Relaxed crystal structures

Ca3Ti2O7 (I4/mmm), relaxed in r2SCAN+rVV10:
{"group": "I4/mmm", "cell": {"a": 3.832, "c": 19.438}, "sites": [["Ca", "2a", 0, 0, 0], ["Ca", "4e", 0, 0, 0.1851], ["Ti", "4e", 0, 0, 0.3993], ["O", "2b", 0, 0, 0.5], ["O", "4e", 0, 0, 0.3002], ["O", "8g", 0, 0.5, 0.0986]]}

Rb2Sn3O7 (Pnma), relaxed in r2SCAN+rVV10:
{"group": "Pnma", "cell": {"a": 16.98, "b": 3.165, "c": 13.043}, "sites": [["Rb", "4c", 0.0637, 0.25, 0.1032], ["Rb", "4c", 0.1979, 0.25, 0.5575], ["Sn", "4c", 0.1287, 0.25, 0.8284], ["Sn", "4c", 0.2046, 0.25, 0.2916], ["Sn", "4c", 0.4834, 0.25, 0.8898], ["O", "4c", 0.0257, 0.25, 0.7512], ["O", "4c", 0.0962, 0.25, 0.3674], ["O", "4c", 0.2515, 0.25, 0.8841], ["O", "4c", 0.3214, 0.25, 0.2394], ["O", "4c", 0.3256, 0.25, 0.7009], ["O", "4c", 0.3995, 0.25, 0.4217], ["O", "4c", 0.4488, 0.25, 0.0504]]}

Ca3Zr2O7 (Cmc21), relaxed in r2SCAN+rVV10:
{"group": "Cmc2_1", "cell": {"a": 19.747, "b": 5.615, "c": 5.788}, "sites": [["Ca", "4a", 0, 0.2391, 0], ["Ca", "8b", 0.1931, 0.2434, 0.1098], ["Zr", "8b", 0.1017, 0.2505, 0.5539], ["O", "4a", 0, 0.3584, 0.5937], ["O", "8b", 0.0789, 0.0549, 0.2476], ["O", "8b", 0.1237, 0.4473, 0.8506], ["O", "8b", 0.2014, 0.1482, 0.5065]]}
